Relaxed structures from a DFT study of interstitial H near the interface of pseudomorphic Si0.5Ge0.5 on Si(001)

They can include metastable forms and reference structures, such as a clean host or a free molecule. Learned potentials proposed many of the starting structures, and made any amorphous part.

A periodic cell (Ge60HSi180, net moment 1 μB), relaxed in r2SCAN:
241
Lattice="12.174 0 0 0 12.174 0 0 0 33.1968" pbc="T T T"
Ge 7.908 0.597 0.704
Si 11.588 1.819 0.688
Si 3.043 3.024 0.742
Si 6.673 4.267 0.684
Ge 10.344 5.473 0.68
Ge 1.832 6.672 0.728
Si 5.464 7.966 0.701
Ge 9.116 9.164 0.714
Ge 0.626 10.312 0.713
Si 4.267 11.574 0.738
Ge 0.024 0.022 2.122
Si 3.652 1.209 2.122
Ge 7.249 2.454 2.119
Ge 10.995 3.629 2.11
Si 2.413 4.818 2.122
Ge 6.074 6.11 2.064
Ge 9.784 7.318 2.139
Si 1.227 8.498 2.135
Si 4.892 9.764 2.107
Si 8.48 10.962 2.136
Si 1.862 0.613 3.522
Si 5.445 1.791 3.525
Ge 9.126 3.041 3.529
Si 0.625 4.258 3.528
Ge 4.229 5.476 3.508
Ge 7.899 6.729 3.534
Si 11.634 7.88 3.527
Ge 3.056 9.149 3.517
Si 6.682 10.362 3.519
Ge 10.318 11.556 3.516
Ge 1.223 2.427 4.947
Ge 4.862 3.619 4.948
Si 0.023 6.064 4.895
Si 3.647 7.305 4.907
Si 7.286 8.561 4.902
Ge 10.992 9.7 4.913
Si 2.465 11.002 4.911
Si 6.08 12.171 4.906
Ge 9.723 1.211 4.995
Ge 8.497 4.872 4.969
Si 7.85 0.614 6.331
Ge 1.844 6.659 6.315
Ge 5.474 7.901 6.293
Ge 9.121 9.088 6.327
Ge 0.644 10.416 6.338
Si 4.266 11.594 6.281
Si 11.575 1.814 6.376
Si 3.036 3.053 6.366
Si 6.686 4.217 6.356
Ge 10.393 5.475 6.351
Ge 3.657 1.213 7.744
Si 7.263 2.412 7.718
Si 10.992 3.623 7.727
Si 2.464 4.848 7.747
Ge 1.203 8.52 7.739
Ge 4.853 9.775 7.701
Ge 8.55 10.985 7.724
Si 0.007 0.036 7.784
Ge 6.084 6.049 7.753
Si 9.72 7.276 7.759
Si 5.484 1.859 9.143
Ge 9.129 3.012 9.077
Si 4.248 5.438 9.148
Si 7.922 6.689 9.123
Ge 6.7 10.364 9.148
Si 10.381 11.545 9.139
Si 1.82 0.618 9.158
Ge 0.631 4.236 9.155
Ge 11.527 7.898 9.181
Ge 3.036 9.149 9.176
Ge 9.738 1.179 10.547
Si 4.836 3.634 10.532
Ge 8.517 4.865 10.515
Si 2.404 10.995 10.531
Ge 6.108 0.057 10.571
Si 1.269 2.415 10.569
Si 0.036 6.071 10.561
Ge 3.664 7.26 10.574
Ge 7.315 8.493 10.561
Si 10.918 9.749 10.55
Ge 6.67 4.212 11.949
Ge 10.372 5.483 11.943
Ge 0.588 10.361 11.93
Ge 4.215 11.6 11.944
Si 7.936 0.613 12.001
Ge 11.605 1.805 11.96
Si 3.057 3.043 11.956
Si 1.828 6.632 11.958
Si 5.493 7.878 11.962
Si 9.126 9.177 11.952
Ge 1.225 8.479 13.327
Ge 4.884 9.723 13.329
Si 8.56 10.975 13.349
Si 3.653 1.251 13.351
Si 7.335 2.414 13.373
Ge 10.959 3.645 13.408
Si 2.439 4.844 13.357
Ge 6.059 6.068 13.4
Ge 9.694 7.334 13.356
Si 12.162 12.154 13.374
Ge 1.828 0.615 14.734
Si 10.361 11.558 14.741
Ge 5.488 1.824 14.776
Si 9.099 3.049 14.778
Si 0.641 4.272 14.751
Si 4.218 5.447 14.787
Si 7.909 6.65 14.775
Ge 11.55 7.936 14.786
Ge 3.064 9.074 14.784
Ge 6.729 10.376 14.754
Ge 9.726 1.2 16.165
Ge 1.224 2.466 16.181
Si 4.868 3.665 16.172
Si 8.519 4.854 16.161
Ge 0.013 6.063 16.184
Si 3.656 7.247 16.188
Ge 7.304 8.484 16.162
Si 10.959 9.785 16.156
Ge 2.439 10.949 16.188
Si 6.092 12.166 16.198
Si 6.696 4.257 17.532
Si 9.166 9.11 17.503
Si 7.897 0.574 17.577
Si 11.562 1.831 17.565
Si 3.078 3.054 17.566
Si 10.327 5.444 17.551
Si 1.846 6.695 17.575
Si 5.457 7.886 17.559
Si 0.582 10.351 17.563
Si 4.282 11.569 17.565
Si 0.014 0.017 18.917
Si 3.668 1.223 18.922
Si 7.305 2.427 18.912
Si 10.948 3.644 18.926
Si 2.445 4.868 18.931
Si 6.09 6.073 18.919
Si 9.746 7.296 18.889
Si 1.207 8.522 18.917
Si 4.845 9.727 18.909
Si 8.558 10.836 19.013
H 8.955 9.552 19.946
Si 1.837 0.62 20.28
Si 5.48 1.844 20.286
Si 9.119 3.056 20.284
Si 0.605 4.266 20.278
Si 4.264 5.483 20.29
Si 7.912 6.718 20.265
Si 11.554 7.918 20.273
Si 3.026 9.137 20.282
Si 6.628 10.35 20.306
Si 10.385 11.614 20.306
Si 1.216 2.442 21.641
Si 8.515 4.891 21.634
Si 12.169 6.095 21.639
Si 3.648 7.313 21.643
Si 7.283 8.529 21.646
Si 10.962 9.757 21.639
Si 2.432 10.965 21.645
Si 6.071 0.021 21.651
Si 9.734 1.246 21.657
Si 4.869 3.663 21.652
Si 7.91 0.611 23.007
Si 11.567 1.839 23.011
Si 3.04 3.05 23.005
Si 6.697 4.272 23.005
Si 10.344 5.486 23
Si 1.821 6.701 23.001
Si 5.47 7.91 23.013
Si 9.125 9.144 22.991
Si 0.61 10.35 23.009
Si 4.252 11.574 23.011
Si 12.171 0.006 24.366
Si 3.645 1.226 24.369
Si 7.304 2.442 24.363
Si 10.956 3.665 24.368
Si 2.431 4.877 24.364
Si 6.081 6.089 24.373
Si 9.736 7.316 24.356
Si 1.219 8.527 24.367
Si 4.867 9.743 24.365
Si 8.519 10.959 24.366
Si 1.82 0.62 25.727
Si 5.477 1.834 25.723
Si 9.13 3.048 25.726
Si 0.606 4.274 25.728
Si 4.256 5.479 25.729
Si 7.914 6.702 25.724
Si 11.561 7.923 25.723
Si 3.043 9.137 25.726
Si 6.692 10.352 25.724
Si 10.344 11.572 25.726
Si 6.084 0.006 27.082
Si 9.738 1.224 27.09
Si 1.215 2.447 27.088
Si 4.868 3.654 27.088
Si 8.521 4.874 27.086
Si 12.17 6.1 27.089
Si 3.649 7.309 27.084
Si 7.302 8.526 27.085
Si 10.953 9.747 27.088
Si 2.432 10.965 27.082
Si 7.907 0.613 28.445
Si 11.567 1.833 28.448
Si 3.043 3.05 28.448
Si 6.695 4.261 28.448
Si 10.346 5.482 28.449
Si 1.824 6.707 28.449
Si 5.475 7.911 28.441
Si 9.125 9.137 28.448
Si 0.61 10.358 28.443
Si 4.258 11.571 28.442
Si 0.01 0.009 29.808
Si 3.649 1.221 29.806
Si 7.298 2.433 29.813
Si 10.958 3.656 29.811
Si 2.438 4.879 29.807
Si 6.08 6.086 29.806
Si 9.729 7.307 29.807
Si 1.217 8.537 29.806
Si 4.867 9.739 29.794
Si 8.517 10.965 29.809
Si 1.836 0.608 31.179
Si 5.465 1.83 31.175
Si 9.13 3.04 31.166
Si 0.619 4.258 31.166
Si 4.26 5.483 31.179
Si 7.899 6.698 31.167
Si 11.56 7.921 31.155
Si 3.049 9.137 31.165
Si 6.684 10.351 31.16
Si 10.355 11.576 31.158
Si 9.766 1.223 32.528
Si 1.236 2.437 32.541
Si 4.846 3.65 32.547
Si 8.486 4.857 32.514
Si 0.006 6.093 32.496
Si 3.668 7.321 32.531
Si 7.278 8.525 32.521
Si 10.955 9.749 32.507
Si 2.471 10.96 32.538
Si 6.056 12.166 32.523

A periodic cell (Ge60HSi180, net moment 1 μB), relaxed in r2SCAN:
241
Lattice="12.174 0 0 0 12.174 0 0 0 33.1968" pbc="T T T"
Ge 7.909 0.593 0.701
Si 11.59 1.816 0.685
Si 3.044 3.021 0.74
Si 6.674 4.263 0.682
Ge 10.345 5.47 0.678
Ge 1.833 6.669 0.726
Si 5.465 7.963 0.698
Ge 9.117 9.16 0.711
Ge 0.627 10.309 0.71
Si 4.268 11.57 0.736
Ge 0.023 0.019 2.12
Si 3.652 1.206 2.12
Ge 7.25 2.45 2.116
Ge 10.995 3.626 2.107
Si 2.413 4.815 2.12
Ge 6.073 6.107 2.061
Ge 9.784 7.315 2.137
Si 1.226 8.495 2.132
Si 4.891 9.76 2.105
Si 8.479 10.959 2.134
Si 1.861 0.612 3.52
Si 5.443 1.79 3.523
Ge 9.125 3.04 3.526
Si 0.624 4.256 3.526
Ge 4.228 5.474 3.505
Ge 7.897 6.727 3.532
Si 11.633 7.878 3.524
Ge 3.055 9.147 3.515
Si 6.68 10.361 3.516
Ge 10.316 11.555 3.514
Ge 1.22 2.426 4.945
Ge 4.859 3.617 4.946
Si 0.02 6.063 4.892
Si 3.644 7.303 4.905
Si 7.283 8.56 4.9
Ge 10.989 9.699 4.91
Si 2.463 11.001 4.908
Si 6.077 12.17 4.904
Ge 9.721 1.21 4.994
Ge 8.493 4.87 4.967
Si 7.846 0.614 6.329
Ge 10.389 5.476 6.348
Ge 1.84 6.659 6.313
Ge 5.47 7.902 6.291
Ge 9.118 9.088 6.324
Ge 0.641 10.416 6.334
Si 4.262 11.594 6.279
Si 11.572 1.814 6.374
Si 3.033 3.054 6.364
Si 6.682 4.218 6.354
Ge 3.653 1.213 7.742
Si 7.258 2.412 7.716
Si 10.986 3.624 7.723
Si 2.459 4.848 7.745
Ge 1.199 8.521 7.735
Ge 4.847 9.775 7.7
Ge 8.545 10.986 7.722
Si 0.003 0.036 7.782
Ge 6.079 6.05 7.751
Si 9.715 7.277 7.756
Si 5.479 1.861 9.142
Ge 9.124 3.014 9.075
Si 4.242 5.44 9.147
Si 7.916 6.691 9.121
Ge 6.695 10.365 9.146
Si 10.376 11.547 9.137
Si 1.815 0.618 9.155
Ge 0.624 4.237 9.152
Ge 11.523 7.901 9.176
Ge 3.03 9.15 9.175
Ge 9.732 1.18 10.545
Si 4.829 3.636 10.53
Ge 8.511 4.868 10.511
Si 10.911 9.751 10.547
Si 2.398 10.996 10.53
Ge 6.102 0.059 10.57
Si 1.259 2.414 10.564
Si 0.031 6.075 10.555
Ge 3.656 7.26 10.574
Ge 7.307 8.495 10.56
Ge 6.663 4.215 11.944
Ge 10.367 5.489 11.936
Si 9.119 9.18 11.95
Ge 0.581 10.363 11.927
Ge 4.209 11.6 11.945
Si 7.929 0.616 12
Ge 11.598 1.804 11.961
Si 3.044 3.045 11.95
Si 1.818 6.633 11.959
Si 5.484 7.881 11.961
Si 3.638 1.255 13.344
Ge 1.216 8.482 13.326
Ge 4.877 9.724 13.333
Si 8.552 10.977 13.347
Si 7.327 2.42 13.368
Ge 10.955 3.652 13.397
Si 2.428 4.841 13.357
Ge 6.053 6.071 13.397
Ge 9.688 7.338 13.353
Si 12.152 12.15 13.376
Ge 1.818 0.612 14.736
Si 10.35 11.554 14.746
Ge 5.471 1.83 14.762
Si 9.097 3.063 14.764
Si 0.63 4.265 14.754
Si 4.21 5.446 14.781
Si 7.902 6.657 14.773
Ge 11.542 7.941 14.786
Ge 3.053 9.075 14.787
Ge 6.726 10.375 14.758
Ge 9.721 1.219 16.142
Si 6.068 0.001 16.177
Ge 1.211 2.456 16.189
Si 4.859 3.666 16.167
Si 8.512 4.862 16.154
Ge 0.008 6.066 16.179
Si 3.651 7.244 16.182
Ge 7.304 8.485 16.172
Si 10.942 9.778 16.169
Ge 2.428 10.951 16.197
Si 7.878 0.611 17.533
Si 6.688 4.266 17.526
Si 10.32 5.457 17.545
Si 9.152 9.124 17.538
Si 11.541 1.819 17.577
Si 3.071 3.049 17.564
Si 1.846 6.689 17.569
Si 5.449 7.887 17.554
Si 0.564 10.348 17.572
Si 4.277 11.563 17.568
Si 3.65 1.214 18.92
Si 7.291 2.439 18.901
Si 10.943 3.653 18.919
Si 2.444 4.864 18.929
Si 6.087 6.078 18.914
Si 9.744 7.296 18.907
Si 1.212 8.515 18.911
Si 4.854 9.721 18.912
Si 8.481 10.943 18.857
Si 12.141 12.168 18.937
Si 1.811 0.6 20.28
Si 5.475 1.828 20.281
Si 9.115 3.061 20.271
Si 0.608 4.25 20.275
Si 4.269 5.474 20.287
Si 7.913 6.701 20.27
Si 11.578 7.88 20.27
Si 3.031 9.128 20.275
Si 6.688 10.336 20.255
Si 10.216 11.523 20.374
H 8.947 11.081 21.3
Si 6.106 -0.001 21.626
Si 1.225 2.432 21.64
Si 4.878 3.652 21.648
Si 8.52 4.881 21.64
Si 0.01 6.07 21.646
Si 3.659 7.306 21.637
Si 7.32 8.528 21.632
Si 2.447 10.957 21.64
Si 9.741 1.278 21.665
Si 11.001 9.687 21.658
Si 7.921 0.622 23.004
Si 11.581 1.839 23.011
Si 3.05 3.043 23.001
Si 6.701 4.263 23.007
Si 10.351 5.473 23.003
Si 1.836 6.692 23.001
Si 5.49 7.917 22.994
Si 9.152 9.116 23.003
Si 0.634 10.342 23.008
Si 4.279 11.569 22.991
Si 3.658 1.215 24.357
Si 7.301 2.437 24.371
Si 10.96 3.656 24.373
Si 2.439 4.867 24.363
Si 6.091 6.09 24.362
Si 9.74 7.293 24.372
Si 1.227 8.514 24.369
Si 4.878 9.74 24.355
Si 8.535 10.956 24.351
Si 0 12.171 24.36
Si 1.83 0.609 25.716
Si 5.477 1.827 25.726
Si 9.132 3.04 25.727
Si 0.614 4.267 25.728
Si 4.266 5.476 25.722
Si 7.916 6.686 25.73
Si 11.569 7.91 25.727
Si 3.054 9.129 25.72
Si 6.706 10.346 25.713
Si 10.35 11.563 25.724
Si 9.744 1.214 27.087
Si 1.223 2.436 27.081
Si 4.872 3.65 27.087
Si 8.524 4.861 27.092
Si 0.005 6.09 27.092
Si 3.656 7.302 27.081
Si 7.309 8.52 27.08
Si 10.959 9.738 27.086
Si 2.44 10.957 27.075
Si 6.091 12.17 27.076
Si 7.912 0.605 28.442
Si 11.573 1.825 28.443
Si 3.047 3.045 28.445
Si 10.351 5.475 28.449
Si 1.833 6.7 28.449
Si 5.481 7.905 28.438
Si 9.13 9.13 28.445
Si 0.617 10.351 28.438
Si 4.264 11.563 28.437
Si 6.698 4.251 28.451
Si 0.015 0.001 29.803
Si 3.654 1.215 29.801
Si 7.301 2.423 29.812
Si 10.963 3.648 29.808
Si 2.442 4.872 29.807
Si 6.084 6.08 29.803
Si 9.733 7.301 29.805
Si 1.222 8.531 29.804
Si 4.871 9.732 29.791
Si 8.521 10.958 29.807
Si 1.84 0.603 31.175
Si 5.468 1.823 31.173
Si 9.134 3.033 31.163
Si 0.622 4.253 31.164
Si 4.263 5.478 31.177
Si 7.902 6.693 31.166
Si 11.564 7.917 31.152
Si 3.052 9.132 31.164
Si 6.686 10.346 31.157
Si 10.358 11.57 31.154
Si 9.768 1.217 32.525
Si 1.238 2.432 32.538
Si 4.848 3.644 32.544
Si 8.488 4.851 32.511
Si 0.007 6.089 32.494
Si 3.67 7.316 32.529
Si 7.28 8.52 32.519
Si 10.957 9.744 32.505
Si 2.474 10.956 32.535
Si 6.058 12.16 32.522

A periodic cell (Ge60HSi180, charge +1), relaxed in r2SCAN:
241
Lattice="12.174 0 0 0 12.174 0 0 0 33.1968" pbc="T T T"
Ge 7.908 0.598 0.707
Si 11.588 1.821 0.691
Si 3.043 3.025 0.746
Si 6.672 4.269 0.689
Ge 10.343 5.474 0.684
Ge 1.832 6.674 0.732
Si 5.463 7.967 0.704
Ge 9.116 9.165 0.718
Ge 0.626 10.315 0.717
Si 4.266 11.575 0.741
Ge 0.023 0.024 2.124
Si 3.651 1.21 2.123
Ge 7.249 2.455 2.121
Ge 10.995 3.631 2.112
Si 2.413 4.819 2.124
Ge 6.073 6.112 2.067
Ge 9.783 7.319 2.142
Si 1.227 8.5 2.137
Si 4.891 9.765 2.109
Si 8.479 10.964 2.138
Si 1.862 0.615 3.523
Si 5.444 1.793 3.526
Ge 9.126 3.043 3.529
Si 0.625 4.259 3.529
Ge 4.229 5.477 3.509
Ge 7.898 6.73 3.535
Si 11.634 7.881 3.527
Ge 3.056 9.15 3.518
Si 6.681 10.364 3.519
Ge 10.317 11.558 3.516
Ge 1.223 2.428 4.946
Ge 4.862 3.62 4.947
Si 0.022 6.066 4.894
Si 3.646 7.306 4.907
Si 7.285 8.563 4.902
Ge 10.991 9.702 4.911
Si 2.465 11.004 4.91
Si 6.079 12.172 4.905
Ge 9.723 1.212 4.994
Ge 8.496 4.873 4.968
Si 7.85 0.615 6.328
Ge 10.393 5.477 6.348
Ge 1.843 6.659 6.313
Ge 5.473 7.903 6.291
Ge 9.121 9.089 6.323
Ge 0.644 10.417 6.333
Si 4.265 11.596 6.279
Si 11.575 1.815 6.373
Si 3.036 3.055 6.364
Si 6.686 4.219 6.353
Ge 3.657 1.214 7.74
Si 7.263 2.413 7.714
Si 10.991 3.625 7.722
Si 2.463 4.848 7.743
Ge 6.084 6.05 7.748
Ge 1.203 8.522 7.733
Ge 4.852 9.776 7.697
Ge 8.55 10.986 7.72
Si 0.007 0.036 7.779
Si 9.72 7.278 7.754
Si 5.484 1.86 9.138
Ge 9.13 3.012 9.071
Ge 0.63 4.236 9.149
Si 4.248 5.439 9.142
Si 7.922 6.691 9.117
Ge 6.7 10.365 9.142
Si 10.381 11.546 9.133
Si 1.82 0.616 9.151
Ge 11.528 7.9 9.173
Ge 3.035 9.149 9.171
Ge 9.739 1.179 10.54
Si 4.836 3.636 10.525
Ge 8.518 4.866 10.505
Si 10.918 9.75 10.542
Si 2.405 10.995 10.525
Ge 6.11 0.058 10.564
Si 1.265 2.412 10.559
Si 0.038 6.073 10.55
Ge 3.664 7.26 10.566
Ge 7.315 8.494 10.553
Si 3.053 3.04 11.942
Ge 6.671 4.214 11.938
Ge 10.375 5.484 11.929
Si 1.828 6.631 11.95
Si 9.127 9.178 11.943
Ge 0.587 10.363 11.922
Ge 4.218 11.599 11.937
Si 7.937 0.615 11.994
Ge 11.605 1.802 11.956
Si 5.493 7.877 11.952
Si 3.649 1.251 13.337
Si 2.434 4.837 13.342
Ge 9.698 7.333 13.342
Ge 1.226 8.48 13.315
Ge 4.887 9.721 13.32
Si 8.564 10.976 13.339
Si 7.336 2.418 13.36
Ge 10.962 3.648 13.394
Ge 6.061 6.069 13.39
Si 12.161 12.15 13.371
Ge 1.83 0.612 14.727
Si 0.64 4.266 14.744
Ge 6.736 10.371 14.743
Si 10.358 11.553 14.74
Ge 5.484 1.827 14.754
Si 9.103 3.058 14.76
Si 4.216 5.433 14.764
Si 7.913 6.652 14.763
Ge 11.554 7.934 14.772
Ge 3.066 9.073 14.772
Ge 9.73 1.215 16.143
Si 8.52 4.858 16.148
Ge 1.221 2.459 16.176
Si 4.865 3.66 16.158
Ge 0.015 6.063 16.172
Si 3.643 7.227 16.157
Ge 7.321 8.484 16.157
Si 10.967 9.774 16.151
Ge 2.444 10.946 16.183
Si 6.087 12.17 16.165
Si 7.883 0.599 17.539
Si 6.694 4.257 17.515
Si 10.329 5.447 17.538
Si 5.457 7.846 17.509
Si 9.182 9.106 17.519
Si 11.556 1.828 17.561
Si 3.078 3.051 17.555
Si 1.848 6.69 17.566
Si 0.586 10.349 17.557
Si 4.295 11.573 17.551
Si 4.824 9.678 18.844
Si 12.168 0.004 18.915
Si 3.652 1.214 18.916
Si 7.311 2.439 18.899
Si 10.95 3.646 18.918
Si 2.444 4.864 18.924
Si 6.089 6.064 18.908
Si 9.762 7.287 18.899
Si 1.215 8.522 18.909
Si 8.582 10.947 18.855
Si 6.801 10.023 20.043
Si 1.819 0.622 20.275
Si 5.455 1.916 20.257
Si 9.128 3.038 20.275
Si 0.607 4.261 20.274
Si 4.258 5.499 20.28
Si 7.934 6.655 20.254
Si 11.574 7.898 20.276
Si 3.035 9.136 20.282
Si 10.352 11.559 20.289
H 6.337 11.263 20.921
Si 9.74 1.22 21.635
Si 1.211 2.442 21.641
Si 8.53 4.853 21.645
Si 0.004 6.082 21.644
Si 3.643 7.315 21.642
Si 10.965 9.729 21.634
Si 2.426 10.972 21.631
Si 4.854 3.702 21.667
Si 7.334 8.441 21.669
Si 5.984 0.313 21.87
Si 11.562 1.831 23.006
Si 3.027 3.059 23.011
Si 6.699 4.28 23.014
Si 10.351 5.481 23.005
Si 1.822 6.702 23.007
Si 5.464 7.917 23.006
Si 9.147 9.134 23.006
Si 0.608 10.352 23.003
Si 7.96 0.647 23.066
Si 4.194 11.581 23.065
Si 12.167 0.004 24.365
Si 3.623 1.255 24.404
Si 7.305 2.474 24.404
Si 10.956 3.659 24.37
Si 2.429 4.882 24.375
Si 6.086 6.101 24.379
Si 9.741 7.305 24.372
Si 1.215 8.528 24.366
Si 4.876 9.744 24.377
Si 8.517 10.947 24.381
Si 1.801 0.622 25.748
Si 5.473 1.838 25.744
Si 0.604 4.272 25.734
Si 4.258 5.484 25.733
Si 7.915 6.705 25.735
Si 11.565 7.922 25.733
Si 3.039 9.136 25.727
Si 6.692 10.353 25.742
Si 10.346 11.569 25.733
Si 9.142 3.061 25.751
Si 6.083 0.007 27.096
Si 9.738 1.222 27.099
Si 1.207 2.453 27.102
Si 4.868 3.663 27.101
Si 8.522 4.882 27.105
Si 12.17 6.097 27.097
Si 3.648 7.311 27.089
Si 7.303 8.525 27.098
Si 10.953 9.745 27.096
Si 2.433 10.964 27.088
Si 5.473 7.912 28.448
Si 0.61 10.357 28.449
Si 7.908 0.614 28.455
Si 11.563 1.834 28.461
Si 3.041 3.053 28.456
Si 6.695 4.264 28.461
Si 10.348 5.488 28.462
Si 1.824 6.706 28.454
Si 9.126 9.139 28.458
Si 4.255 11.571 28.451
Si 0.011 0.008 29.814
Si 3.648 1.223 29.812
Si 7.298 2.434 29.822
Si 10.956 3.658 29.82
Si 2.437 4.881 29.815
Si 6.078 6.089 29.815
Si 9.73 7.311 29.818
Si 1.217 8.536 29.812
Si 4.866 9.739 29.801
Si 8.518 10.966 29.818
Si 1.836 0.609 31.185
Si 5.465 1.831 31.181
Si 9.129 3.042 31.174
Si 0.618 4.259 31.172
Si 4.258 5.484 31.186
Si 7.898 6.701 31.175
Si 11.561 7.924 31.163
Si 3.048 9.137 31.171
Si 6.683 10.352 31.166
Si 10.355 11.577 31.164
Si 9.765 1.224 32.533
Si 1.235 2.438 32.546
Si 8.484 4.859 32.52
Si 0.005 6.095 32.502
Si 3.667 7.322 32.536
Si 7.277 8.527 32.527
Si 10.955 9.751 32.514
Si 2.471 10.961 32.542
Si 6.056 12.168 32.528
Si 4.846 3.651 32.551
